Relaxed structures: amorphous In73Si12Ge10Hf5 oxide

A learned potential made each cell by melting and quenching, and DFT then relaxed it at 0 K.

A cell of the glass, with its volume free (Ge4Hf2In28O62Si4), relaxed in r2SCAN+rVV10:
100
Lattice="10.9731 0 0 0 10.9731 0 0 0 10.9731" pbc="T T T"
Ge 9.56 3.204 0.026
O 8.776 4.791 0.039
O 6.382 3.607 0.059
O 4.128 8.21 0.12
Si 2.173 0.831 0.346
In 0.021 6.662 0.403
O 4.773 5.735 0.552
In 8.373 8.68 0.743
O 9.952 10.255 0.778
In 4.804 2.573 0.867
O 1.509 8.229 0.935
Hf 7.003 5.351 1.096
In 1.41 3.227 1.546
O 10.306 2.715 1.599
O 0.78 5.216 1.602
O 2.082 1.187 1.95
O 3.363 3.926 1.905
O 7.392 7.183 1.854
In 8.958 0.654 1.987
Si 4.213 5.283 2.019
O 10.008 7.816 2.107
In 3.398 8.405 2.107
O 4.98 9.975 2.079
In 0.437 9.389 2.355
O 7.582 10.105 2.548
O 5.199 1.82 2.663
O 8.158 4.672 2.711
O 5.633 4.875 2.705
O 3.364 6.41 2.806
O 2.414 9.85 3.179
O 8.283 2.032 3.275
In 8.797 6.68 3.322
Si 6.15 9.927 3.285
O 10.446 10.882 3.447
In 3.623 0.576 3.456
In 1.396 5.648 3.55
In 6.595 3.137 3.58
In 9.774 3.521 3.58
O 1.08 3.526 3.816
O 5.99 8.387 3.847
O 1.234 7.664 3.893
O 10.356 5.58 4.252
O 5.576 10.912 4.466
Si 10.474 10.937 5.088
O 7.975 6.762 5.204
O 3.429 1.56 5.28
Ge 6.503 7.663 5.37
O 6.019 3.153 5.506
Ge 1.141 8.226 5.517
O 0.782 0.858 5.606
O 9.064 3.558 5.553
O 10.807 9.396 5.636
O 9.078 0.445 5.659
In 1.874 2.883 5.695
O 5.086 6.79 5.941
O 2.586 9.018 6.098
O 2.975 4.704 6.162
In 5.332 1.204 6.293
In 9.819 5.351 6.254
O 6.502 9.008 6.516
In 5.056 4.666 6.604
O 0.63 6.963 6.653
In 8.798 2.029 6.912
O 0.428 4.07 7.121
In 4.424 8.663 7.126
In 1.992 10.84 7.078
O 4.096 10.799 7.488
O 7.075 0.861 7.693
O 1.948 1.836 7.805
O 9.134 6.478 7.777
O 5.181 2.831 7.874
In 2.003 5.71 7.854
O 10.38 1.71 8.306
In 7.272 9.806 8.344
O 8.175 3.493 8.391
O 5.789 5.562 8.353
In 10.434 8.01 8.425
O 9.3 9.771 8.374
O 3.432 7.234 8.465
Ge 0.681 3 8.584
O 1.036 9.669 8.643
In 3.606 2.289 8.943
O 2.272 3.995 9.013
In 7.892 5.435 8.99
O 5.53 8.742 8.998
In 6.832 2.246 9.373
O 0.999 6.832 9.447
In 10.191 0.079 9.726
Hf 5.085 6.853 9.778
In 2.269 8.565 9.948
O 0.027 3.685 10.119
O 5.223 1.182 10.228
O 9.549 7.649 10.323
O 6.972 6.645 10.402
O 7.264 10.035 10.537
O 0.785 1.042 10.593
O 8.66 1.702 10.7
In 5.203 10.108 10.84
O 3.017 10.525 10.84
O 2.924 2.262 10.902

A cell of the glass, with its volume free (Ge4Hf2In28O64Si5), relaxed in r2SCAN+rVV10:
103
Lattice="11.0372 0 0 0 11.0372 0 0 0 11.0372" pbc="T T T"
O 9.045 6.582 0.021
O 3.324 0.546 0.211
O 6.511 5.19 0.236
Si 7.462 9.987 0.334
O 1.135 9.865 0.382
O 0.993 6.826 0.634
O 6.453 8.707 0.678
In 10.277 10.316 0.994
Ge 10.374 6.759 1.193
O 3.762 8.84 1.169
O 0.662 2.76 1.338
O 4.71 3.715 1.264
In 7.403 6.786 1.291
O 7.33 2.879 1.515
Si 6.258 4.084 1.489
In 2.736 3.227 1.586
O 8.242 10.553 1.643
In 2.793 6.984 1.85
O 10.034 8.308 1.949
In 2.517 10.528 1.867
O 10.015 5.505 2.411
O 2.343 5.035 2.607
In 5.403 9.057 2.687
O 2.701 1.504 2.778
O 6.68 5.026 2.757
O 0.479 10.612 2.837
O 9.426 1.588 3.02
O 7.051 7.652 3.092
O 5.927 10.952 3.098
In 8.827 3.593 3.286
O 4.356 7.337 3.307
In 0.491 1.651 3.366
Hf 7.802 0.405 3.511
O 1.627 7.622 3.564
O 3.45 9.897 3.769
In 0.626 5.534 3.876
In 10.84 8.895 3.896
O 7.115 2.387 4.054
O 8.691 9.639 4.128
O 10.923 3.509 4.195
In 5.124 5.609 4.153
O 4.738 3.652 4.578
In 3.559 0.815 4.677
In 8.199 7.025 4.683
O 10.283 7.095 4.865
O 8.637 4.872 4.958
Hf 3.145 8.253 5.018
Si 5.944 2.737 5.112
O 1.588 1.288 5.166
O 7.809 0.333 5.601
O 3.703 6.367 5.554
O 5.249 1.392 5.706
O 6.543 5.96 5.678
O 0.959 5.299 5.942
O 10.463 9.678 5.902
Ge 8.695 9.853 5.989
O 1.606 8.543 6.12
In 0.106 3.31 6.331
O 7.899 8.266 6.394
O 6.764 3.234 6.487
O 3.204 10.614 6.529
Ge 7.917 4.625 6.601
O 4.718 8.622 6.603
In 1.024 10.864 6.566
O 10.659 1.426 6.939
In 0.198 7.202 6.865
In 2.791 5.278 7.012
In 6.916 1.066 7.301
O 9.502 4.17 7.368
In 5.779 6.866 7.361
Si 4.26 9.901 7.534
O 1.905 3.484 7.656
O 8.539 10.281 7.792
O 7.479 5.549 8.085
O 5.437 10.89 8.118
O 4.506 5.422 8.192
O 1.784 6.664 8.223
O 9.889 7.095 8.422
O 0.486 10.318 8.52
In 9.914 0.637 8.708
O 3.09 1.384 8.721
O 8.192 1.807 8.667
In 8.308 8.386 8.67
Si 2.182 2.686 9.032
O 3.566 9.424 8.976
O 6.261 7.939 9.088
In 9.33 5.2 9.267
O 0.814 2.017 9.651
O 5.82 2.733 9.801
In 1.991 10.747 9.792
In 4.817 0.967 9.93
In 4.885 4.579 10.02
In 1.808 5.813 10.034
O 0.212 4.539 10.073
O 2.846 3.701 10.18
In 4.645 8.232 10.378
O 8.707 9.489 10.454
In 7.724 2.082 10.651
O 9.132 3.622 10.701
O 6.597 0.171 10.766
O 9.85 1.138 10.887
Ge 10.768 2.887 10.868
O 3.723 6.365 10.894

A cell of the glass, with its volume free (Ge3Hf2In28O62Si5), relaxed in r2SCAN+rVV10:
100
Lattice="10.9584 0 0 0 10.9584 0 0 0 10.9584" pbc="T T T"
O 6.551 9.948 0.29
In 8.546 5.152 0.362
O 1.573 7.439 0.404
O 5.128 1.755 0.507
Ge 1.868 0.765 0.678
O 0.138 1.139 0.701
In 2.313 5.551 0.796
Ge 5.529 5.805 0.923
O 8.429 7.29 0.969
O 4.211 4.562 1.084
O 0.704 4.306 1.381
O 3.804 8.836 1.441
O 9.32 9.81 1.458
O 8.127 1.695 1.6
Hf 3.974 2.649 1.904
O 6.973 4.815 1.948
In 5.84 9.234 1.999
O 5.644 7.06 2.151
O 2.652 0.914 2.28
Ge 8.965 8.313 2.271
In 9.805 0.681 2.429
O 9.401 4.634 2.457
Si 10.935 4.064 2.819
O 2.942 6.441 2.799
Si 3.22 8.05 2.769
O 1.844 8.86 2.938
O 10.864 2.48 3.215
O 10.343 7.733 3.212
In 6.993 1.68 3.341
O 5.217 2.577 3.305
O 2.627 3.482 3.251
Si 7.948 4.748 3.262
O 7.532 8.594 3.283
O 5.917 10.706 3.525
Si 0.509 8.769 3.794
O 0.012 10.317 3.868
O 4.247 8.454 4.003
In 1.766 1.78 4.108
O 0.547 4.947 4.051
O 8.566 0.641 4.211
O 7.748 3.458 4.213
O 7.905 5.967 4.326
In 6.045 7.038 4.263
In 3.154 5.016 4.534
O 5.165 5.315 4.943
In 7.614 9.954 4.996
In 4.53 10.431 4.979
O 3.593 1.285 5.223
O 0.857 8.223 5.306
In 0.093 6.08 5.649
O 0.848 1.215 5.803
In 6.768 4.25 5.935
O 6.487 8.29 5.852
O 9.153 9.012 5.972
In 10.721 10.344 6.033
O 3.046 3.574 6.205
O 2.171 6.06 6.173
Si 4.048 2.311 6.424
O 5.643 2.591 6.432
O 3.5 9.806 6.608
O 6.301 10.821 6.565
In 2.536 8.006 6.852
In 10.583 2.364 6.974
O 8.512 3.18 7.011
In 8.126 7.569 7.068
O 9.445 0.613 7.214
O 0.252 4.298 7.246
O 9.882 6.535 7.187
O 7.198 5.596 7.487
O 4.453 7.326 7.546
In 7.477 1.321 7.633
In 5.45 9.177 7.702
O 0.888 9.956 7.748
O 3.679 1.682 7.925
In 2.286 4.741 7.897
In 2.552 0.007 8.324
In 9.173 4.755 8.272
O 4.178 4.473 8.762
In 5.54 6.117 8.787
O 2.046 7.631 8.828
O 6.994 8.139 8.759
O 0.585 1.68 8.857
O 6.511 2.177 9.213
O 4.128 9.776 9.224
In 10.38 10.89 9.165
O 8.307 0.084 9.518
In 4.555 2.664 9.651
O 9.39 6.219 9.741
In 0.225 7.181 9.717
O 10.075 8.92 9.659
O 1.414 4.934 9.832
O 9.355 3.571 10.141
Hf 3.162 8.448 10.427
In 8.15 8.938 10.364
In 0.414 3.109 10.461
O 6.572 5.399 10.498
O 2.044 10.372 10.549
O 4.428 6.84 10.678
In 7.085 1.061 10.907
O 2.544 2.302 10.939

A cell of the glass, with its volume free (Ge4Hf2In28O62Si4), relaxed in r2SCAN+rVV10:
100
Lattice="10.9015 0 0 0 10.9015 0 0 0 10.9015" pbc="T T T"
Si 7.997 4.055 0.103
O 7.855 8.379 0.068
O 9.564 4.218 0.324
O 0.452 7.449 0.346
In 0.411 5.334 0.433
O 7.123 5.339 0.464
O 2.53 9.808 0.684
O 10.254 9.953 0.676
Si 3.575 2.077 0.802
O 7.323 2.754 0.859
O 2.351 4.689 0.946
In 8.921 0.675 1.083
O 4.611 0.845 1.118
O 4.611 6.404 1.183
O 5.212 8.965 1.208
Ge 4.049 10.134 1.572
In 6.989 8.249 2.022
In 10.373 8.538 2.181
O 3.054 2.43 2.294
O 8.895 7.051 2.392
O 0.175 2.955 2.542
O 0.306 5.676 2.527
Ge 4.798 5.723 2.766
O 8.769 1.693 2.871
In 1.835 4.143 2.878
In 7.045 2.955 2.993
O 8.616 9.627 2.999
O 5.263 4.044 3.068
O 0.073 0.392 3.16
Ge 9.644 5.763 3.312
O 6.163 6.719 3.333
O 3.498 10.386 3.296
Si 10.314 1.886 3.423
O 0.936 8.451 3.567
O 8.453 4.508 3.731
O 3.317 5.819 3.784
O 6.317 9.404 3.881
In 3.984 1.661 3.996
O 6.088 1.412 4.056
Hf 1.303 10.346 4.405
Si 7.833 9.634 4.462
O 1.806 3.906 4.911
O 10.303 6.085 4.949
In 4.497 9.325 4.903
O 10.198 2.266 5.021
In 1.495 6.968 4.989
O 2.216 1.085 5.067
In 6.674 6.676 5.334
O 8.218 8.274 5.343
O 7.939 0.036 5.436
O 2.488 8.972 5.54
In 9.229 4.142 5.724
In 3.648 4.426 5.705
O 4.585 2.54 5.774
O 5.162 7.842 6.029
O 0.072 10.217 5.986
Hf 6.318 1.433 6.19
In 1.061 2.444 6.296
O 7.56 2.997 6.284
O 5.391 5.284 6.353
O 2.715 6.187 6.538
O 4.985 10.675 6.504
O 8.018 5.733 6.658
In 9.325 0.229 7.071
O 0.464 7.404 7.117
In 9.267 7.417 7.057
O 10.618 4.13 7.214
In 1.4 9.338 7.369
O 2.5 3.603 7.502
In 6.597 4.27 7.707
O 10.794 1.485 7.831
In 4.451 6.953 7.761
O 7.42 0.7 7.948
In 1.283 5.465 7.907
O 2.667 0.465 8.004
Ge 4.139 10.386 8.042
O 5.453 2.458 8.156
O 9.037 9.317 8.21
O 3.362 8.812 8.309
O 6.182 8.033 8.593
In 3.416 2.312 8.734
In 10.18 3.074 9.146
O 5.446 5.462 9.083
O 9.151 6.681 9.081
In 7.078 9.781 9.198
O 7.901 3.538 9.377
O 2.855 6.443 9.372
O 0.843 9.424 9.358
O 5.117 10.833 9.393
O 0.819 4.397 9.577
In 7.147 6.705 9.848
In 6.451 1.751 9.859
In 9.861 8.438 10.017
In 2.3 8.157 10.353
In 0.912 0.238 10.588
O 10.224 1.531 10.575
O 2.417 1.678 10.611
In 3.996 5.131 10.635
O 4.494 3.032 10.7
O 7.384 0.195 10.781

A cell of the glass, with its volume free (Ge4Hf2In28O64Si5), relaxed in r2SCAN+rVV10:
103
Lattice="11.1047 0 0 0 11.1047 0 0 0 11.1047" pbc="T T T"
O 0.002 6.796 0.135
O 4.133 6.563 0.55
O 8.274 6.756 0.713
In 10.656 2.092 0.798
O 6.391 8.645 0.786
O 10.767 4.243 1.036
In 8.619 4.594 0.971
In 4.441 9.701 1.038
In 7.215 0.998 1.103
O 5.089 0.549 1.246
Hf 1.06 8.234 1.156
O 9.086 10.731 1.318
O 3.202 2.347 1.372
O 8.716 2.444 1.506
Si 7.294 7.655 1.694
O 1.852 6.354 1.926
O 5.88 2.748 1.982
Si 3.484 6.211 2.027
O 2.785 9.017 2.004
Si 4.535 1.819 2.157
O 0.665 1.235 2.351
O 3.894 4.71 2.443
O 6.522 6.561 2.616
In 0.506 4.805 2.794
O 0.127 8.778 2.826
O 8.181 8.371 2.884
In 5.878 4.557 2.951
O 7.251 0.601 3.138
O 7.995 4.494 3.066
O 10.198 6.233 3.276
O 4.02 7.021 3.339
O 5.173 9.619 3.278
In 9.533 9.92 3.345
In 8.457 2.472 3.623
O 4.223 1.463 3.674
O 10.468 3.226 3.898
Ge 0.198 1.652 3.967
In 8.258 6.415 3.973
In 3.29 8.896 4.102
Ge 6.262 10.664 4.135
O 1.874 4.4 4.238
O 9.875 0.648 4.385
In 0.207 7.32 4.607
In 3.549 5.474 4.781
O 5.49 4.752 4.995
O 2.162 7.37 5.146
O 7.7 10.122 5.066
O 2.19 10.379 5.199
O 7.434 2.356 5.342
O 1.177 1.855 5.421
O 10.279 8.917 5.368
In 3.23 1.075 5.457
O 5.264 11.074 5.591
O 10.825 5.573 5.919
O 8.145 6.905 5.965
In 1.02 3.982 6.061
O 4.413 8.387 6.153
In 8.29 0.857 6.511
In 5.922 3.323 6.514
O 3.854 2.638 6.587
In 8.423 8.846 6.593
In 0.487 10.135 6.563
O 2.794 5.288 6.792
Ge 5.063 9.831 6.869
In 9.228 5.501 7.155
In 2.874 7.308 7.214
O 9.503 10.453 7.346
O 9.552 2.177 7.557
O 6.655 1.659 7.743
O 7.624 4.41 7.678
O 6.623 9.62 7.67
O 1.517 8.707 7.814
O 3.941 10.778 7.838
O 1.099 3.449 8.093
O 1.101 0.306 8.163
In 3.2 3.779 8.338
O 5.166 4.219 8.337
Hf 11.074 1.848 8.761
O 10.273 6.089 8.803
O 4.37 7.015 9.004
O 7.589 7.27 8.983
In 8.009 2.826 9.141
In 6.379 5.609 9.089
In 5.338 0.835 9.163
In 2.367 9.982 9.222
O 3.77 2.124 9.656
O 2.423 5.423 9.844
In 6.693 8.975 9.751
O 9.969 3.311 9.935
In 0.352 4.947 10.144
O 8.759 9.42 10.114
O 4.989 10.023 10.101
O 7.149 1.153 10.208
Si 3.315 6.766 10.235
In 9.469 7.424 10.157
O 10.132 0.704 10.296
O 1.194 2.375 10.548
O 7.297 4.348 10.519
O 2.456 8.137 10.484
Ge 2.72 1.622 10.982
Si 9.779 10.377 10.981
O 2.618 10.988 10.999
O 0.036 9.527 11.086

A cell of the glass, with its volume free (Ge4Hf2In28O62Si4), relaxed in r2SCAN+rVV10:
100
Lattice="10.8991 0 0 0 10.8991 0 0 0 10.8991" pbc="T T T"
O 6.759 7.329 0.101
O 9.645 5.678 0.309
In 2.384 9.067 0.281
O 6.231 9.908 0.463
O 1.247 7.459 0.747
O 9.01 0.599 0.798
In 5.416 1.079 0.896
In 2.883 3.298 0.944
O 10.068 2.992 0.977
In 0.158 0.977 1.124
O 7.171 4.673 1.087
O 4.11 5.008 1.06
O 3.869 7.847 1.332
O 1.333 4.613 1.463
In 8.091 2.756 1.571
O 9.566 8.032 1.757
O 1.754 10.638 1.751
In 8.468 9.833 1.85
In 8.388 6.216 2.074
In 2.375 6.366 2.243
O 4.39 10.783 2.244
In 5.296 8.847 2.35
O 6.198 2.384 2.499
In 5.527 4.807 2.555
O 2.944 2.252 2.739
O 6.328 6.748 2.743
In 10.84 3.776 2.833
Ge 2.857 0.525 2.889
O 8.845 4.373 3.185
O 7.098 9.257 3.183
O 0.137 1.691 3.269
O 9.901 10.251 3.413
O 1.723 7.927 3.484
O 3.719 5.559 3.635
In 10.57 8.161 3.717
O 8.482 1.636 3.752
Si 9.864 0.849 4.079
O 0.702 5.252 4.08
O 8.83 6.967 4.077
O 6.085 4.331 4.489
O 2.597 10.855 4.544
Hf 6.609 2.277 4.587
In 6.813 7.553 4.571
O 4.797 8.917 4.562
O 6.282 0.364 4.886
In 3.909 4.239 5.14
In 8.645 5.092 5.203
In 2.599 8.717 5.167
O 4.699 2.333 5.383
O 2.099 3.184 5.526
Ge 0.894 4.429 5.62
O 0.414 8.901 5.552
Si 5.636 9.99 5.563
O 10.113 0.709 5.707
O 10.21 3.696 5.806
In 3.116 1.231 6.148
O 6.849 9.017 6.104
O 7.676 3.295 6.177
O 7.037 6.277 6.307
O 9.623 6.586 6.486
Ge 10.806 10.193 6.603
O 4.564 10.475 6.715
O 1.166 5.647 6.84
O 3.253 7.913 6.915
O 4.107 4.824 7.174
In 6.235 4.583 7.273
O 1.463 10.694 7.26
In 8.074 7.973 7.434
In 9.407 2.669 7.461
O 9.557 9.593 7.702
Ge 10.482 6.093 7.922
O 2.778 1.929 8.043
O 5.72 2.615 8.249
In 2.643 6.313 8.183
In 4.23 9.168 8.314
O 7.909 1.097 8.396
O 10.606 1.416 8.583
O 10.429 4.418 8.554
O 6.357 8.831 8.817
In 3.914 3.412 8.911
O 7.997 3.611 8.915
O 8.909 6.784 8.93
O 0.635 7.105 8.912
Hf 1.601 0.762 9.148
Si 7.047 2.271 9.116
O 5.843 5.321 9.252
In 9.321 10.878 9.494
O 2.436 4.702 9.643
O 3.578 7.614 9.564
O 3.127 10.347 9.705
In 7.805 5.375 10.077
Si 6.918 8.814 10.34
O 0.376 10.282 10.332
O 8.535 9.114 10.369
In 0.332 4.232 10.471
In 10.336 7.648 10.644
O 6.936 1.994 10.707
O 1.374 2.173 10.685
O 4.153 2.223 10.677
In 4.813 6.465 10.708
